Relaxed point defects in In2Te2Se (Cc)

Each is one defect in a periodic cell, named by the atoms that it adds and removes. Nearby atoms may have rearranged, and its site needn't be the most stable one. Unless it was free, the lattice is the bulk crystal's, which may come from another functional.

One interstitial Ag atom (AgIn20Se10Te20), relaxed in r2SCAN+rVV10 with the lattice free:
51
Lattice="9.997 -0.0101 -7.1556 -0.0208 12.8879 -0.0121 8.7563 -19.3529 7.0879" pbc="T T T"
Se 8.827 11.854 -6.187
Ag 12.294 5.652 -4.02
In 12.387 -3.304 -3.687
In 8.517 3.075 -3.668
In 12.734 1.022 -3.633
In 5.132 1.116 -3.598
In 8.848 7.587 -3.621
Te 7.574 -2.876 -2.888
Te 15.078 -2.916 -2.929
Te 11.222 3.326 -2.852
Te 14.905 -7.494 -2.825
Te 10.951 -1.022 -2.845
Te 7.186 5.436 -2.837
Se 7.49 0.975 -2.662
Se 11.234 -5.336 -2.574
Se 15.06 0.991 -2.622
Se 3.816 7.452 -2.627
In 18.628 -9.588 -0.125
In 14.867 -3.154 -0.114
In 7.378 -3.108 -0.072
In 3.657 3.272 -0.089
In 0.089 5.298 -0.06
In 11.14 -9.564 0.014
In 7.7 -7.588 -0.013
In 15.198 -7.61 0.034
In 3.936 -1.14 -0.039
In 11.446 -1.139 -0.029
Te 17.601 -16.508 0.622
Te 13.853 -10.044 0.647
Te 6.365 2.845 0.634
Se 2.581 5.546 0.57
Te 17.179 -11.908 0.667
Te 5.972 -5.456 0.728
Te 13.437 -5.486 0.663
Te 2.599 -3.576 0.676
Te 10.082 -3.559 0.65
Te 2.194 0.991 0.738
Te 9.698 0.98 0.72
Se 13.84 -13.944 0.899
Se 10.073 -7.426 0.886
Se 6.286 -1.03 0.925
In 10.207 -11.789 3.538
In 6.195 -9.874 3.453
In 13.611 -9.798 3.462
In 6.497 -5.273 3.511
In 9.88 -3.329 3.461
Te 12.601 -15.799 4.186
Te 8.439 -13.899 4.217
Te 8.86 -9.368 4.215
Te 12.164 -7.479 4.236
Se 8.832 -5.411 4.494
